Relaxed crystal structures

Zn15GeTe16 (I-43m), relaxed in r2SCAN+rVV10:
{"group": "I-43m", "cell": {"a": 12.238}, "sites": [["Ge", "2a", 0, 0, 0], ["Zn", "6b", 0, 0.5, 0.5], ["Zn", "24g", 0.2529, 0.2529, -0.0004], ["Te", "8c", 0.1346, 0.1346, 0.1346], ["Te", "24g", 0.3764, 0.3764, 0.1254]]}

Zn26SnTe27 (F-43m), relaxed in r2SCAN+rVV10:
{"group": "F-43m", "cell": {"a": 18.36}, "sites": [["Sn", "4a", 0, 0, 0], ["Zn", "48h", 0.1689, 0.1689, -0.001], ["Zn", "24f", 0.3334, 0, 0], ["Zn", "16e", 0.3334, 0.3334, 0.3334], ["Zn", "16e", 0.6667, 0.6667, 0.6667], ["Te", "16e", 0.0937, 0.0937, 0.0937], ["Te", "24g", 0.0835, 0.25, 0.25], ["Te", "48h", 0.0834, 0.0834, 0.7499], ["Te", "16e", 0.4167, 0.4167, 0.4167], ["Te", "4d", 0.75, 0.75, 0.75]]}

Zn31SnTe32 (P-43m), relaxed in r2SCAN+rVV10:
{"group": "P-43m", "cell": {"a": 12.226}, "sites": [["Sn", "1a", 0, 0, 0], ["Zn", "1b", 0.5, 0.5, 0.5], ["Zn", "3c", 0, 0.5, 0.5], ["Zn", "3d", 0.5, 0, 0], ["Zn", "12i", 0.2549, 0.2549, -0.0009], ["Zn", "12i", 0.2502, 0.2502, 0.5001], ["Te", "4e", 0.1416, 0.1416, 0.1416], ["Te", "4e", 0.625, 0.625, 0.625], ["Te", "12i", 0.3775, 0.3775, 0.1258], ["Te", "12i", 0.1252, 0.1252, 0.6247]]}

PbZn31Te32 (P-43m), relaxed in r2SCAN+rVV10:
{"group": "P-43m", "cell": {"a": 12.233}, "sites": [["Pb", "1a", 0, 0, 0], ["Zn", "1b", 0.5, 0.5, 0.5], ["Zn", "3c", 0, 0.5, 0.5], ["Zn", "3d", 0.5, 0, 0], ["Zn", "12i", 0.2552, 0.2552, -0.0009], ["Zn", "12i", 0.2502, 0.2502, 0.5001], ["Te", "4e", 0.1431, 0.1431, 0.1431], ["Te", "4e", 0.6249, 0.6249, 0.6249], ["Te", "12i", 0.3777, 0.3777, 0.1259], ["Te", "12i", 0.1252, 0.1252, 0.6247]]}

PbTe (F-43m), relaxed in r2SCAN+rVV10:
{"group": "F-43m", "cell": {"a": 7.236}, "sites": [["Pb", "4a", 0, 0, 0], ["Te", "4c", 0.25, 0.25, 0.25]]}

SnTe (F-43m), relaxed in r2SCAN+rVV10:
{"group": "F-43m", "cell": {"a": 7.12}, "sites": [["Sn", "4a", 0, 0, 0], ["Te", "4c", 0.25, 0.25, 0.25]]}

PbZn26Te27 (F-43m), relaxed in r2SCAN+rVV10:
{"group": "F-43m", "cell": {"a": 18.37}, "sites": [["Pb", "4a", 0, 0, 0], ["Zn", "48h", 0.169, 0.169, -0.0011], ["Zn", "24f", 0.3334, 0, 0], ["Zn", "16e", 0.3334, 0.3334, 0.3334], ["Zn", "16e", 0.6667, 0.6667, 0.6667], ["Te", "16e", 0.0946, 0.0946, 0.0946], ["Te", "24g", 0.0835, 0.25, 0.25], ["Te", "48h", 0.0834, 0.0834, 0.7498], ["Te", "16e", 0.4167, 0.4167, 0.4167], ["Te", "4d", 0.75, 0.75, 0.75]]}

PbZn31Te32 (P-4m2), relaxed in r2SCAN+rVV10:
{"group": "P-4m2", "cell": {"a": 8.643, "c": 24.491}, "sites": [["Pb", "1a", 0, 0, 0], ["Zn", "1b", 0.5, 0.5, 0], ["Zn", "2g", 0, 0.5, -0.001], ["Zn", "8l", 0.2546, 0.2586, 0.1297], ["Zn", "2e", 0, 0, 0.2511], ["Zn", "2f", 0.5, 0.5, 0.2575], ["Zn", "2g", 0, 0.5, 0.2525], ["Zn", "2g", 0, 0.5, 0.7484], ["Zn", "8l", 0.2492, 0.2482, 0.3766], ["Zn", "1c", 0.5, 0.5, 0.5], ["Zn", "1d", 0, 0, 0.5], ["Zn", "2g", 0, 0.5, 0.4999], ["Te", "4j", 0.2778, 0, 0.0743], ["Te", "4k", 0.2494, 0.5, 0.0627], ["Te", "4j", 0.2521, 0, 0.8105], ["Te", "4k", 0.2578, 0.5, 0.8066], ["Te", "4j", 0.2495, 0, 0.3136], ["Te", "4k", 0.2467, 0.5, 0.3161], ["Te", "4j", 0.2491, 0, 0.5615], ["Te", "4k", 0.2495, 0.5, 0.5619]]}

PbZn31Te32 (Pm), relaxed in r2SCAN+rVV10:
{"group": "Pm", "cell": {"a": 8.62, "b": 8.645, "c": 24.481, "beta": 90.73}, "sites": [["Pb", "1a", 0.9353, 0, 0.9956], ["Zn", "1b", 0.5023, 0.5, -0.0002], ["Zn", "1b", 0.0049, 0.5, 0.9991], ["Zn", "1a", 0.4809, 0, 0.0014], ["Zn", "2c", 0.2417, 0.2508, 0.126], ["Zn", "2c", 0.7348, 0.2633, 0.1314], ["Zn", "2c", 0.2741, 0.2547, 0.8697], ["Zn", "2c", 0.7582, 0.2552, 0.8716], ["Zn", "1a", -0.0073, 0, 0.2509], ["Zn", "1a", 0.0053, 0, 0.749], ["Zn", "1b", 0.4805, 0.5, 0.2566], ["Zn", "1b", 0.5074, 0.5, 0.7428], ["Zn", "1b", -0.0093, 0.5, 0.2519], ["Zn", "1a", 0.5073, 0, 0.7479], ["Zn", "1b", 0.0057, 0.5, 0.7483], ["Zn", "1a", 0.492, 0, 0.2508], ["Zn", "2c", 0.2431, 0.2469, 0.3769], ["Zn", "2c", 0.7446, 0.2496, 0.3754], ["Zn", "2c", 0.251, 0.249, 0.6235], ["Zn", "2c", 0.7544, 0.2493, 0.6234], ["Zn", "1b", 0.4985, 0.5, 0.4998], ["Zn", "1a", -0.0028, 0, 0.4998], ["Zn", "1b", -0.0016, 0.5, 0.4997], ["Zn", "1a", 0.4986, 0, 0.4999], ["Te", "1a", 0.2304, 0, 0.0633], ["Te", "1a", 0.6808, 0, 0.0829], ["Te", "2c", 0.0197, 0.2751, 0.9272], ["Te", "1b", 0.2528, 0.5, 0.0627], ["Te", "1b", 0.7536, 0.5, 0.0627], ["Te", "2c", 0.5132, 0.2485, 0.9377], ["Te", "1a", 0.2603, 0, 0.8103], ["Te", "1a", 0.757, 0, 0.8116], ["Te", "2c", 0.9934, 0.2516, 0.1892], ["Te", "1b", 0.266, 0.5, 0.8063], ["Te", "1b", 0.7516, 0.5, 0.8077], ["Te", "2c", 0.4847, 0.2577, 0.1927], ["Te", "1a", 0.244, 0, 0.3137], ["Te", "1a", 0.7444, 0, 0.313], ["Te", "2c", 0.0046, 0.2494, 0.6865], ["Te", "1b", 0.2353, 0.5, 0.3174], ["Te", "1b", 0.7415, 0.5, 0.3139], ["Te", "2c", 0.5052, 0.2466, 0.6843], ["Te", "1a", 0.2494, 0, 0.5614], ["Te", "1a", 0.7509, 0, 0.5617], ["Te", "2c", -0.005, 0.2492, 0.4383], ["Te", "1b", 0.2502, 0.5, 0.562], ["Te", "1b", 0.7511, 0.5, 0.5619], ["Te", "2c", 0.4971, 0.2496, 0.4379]]}
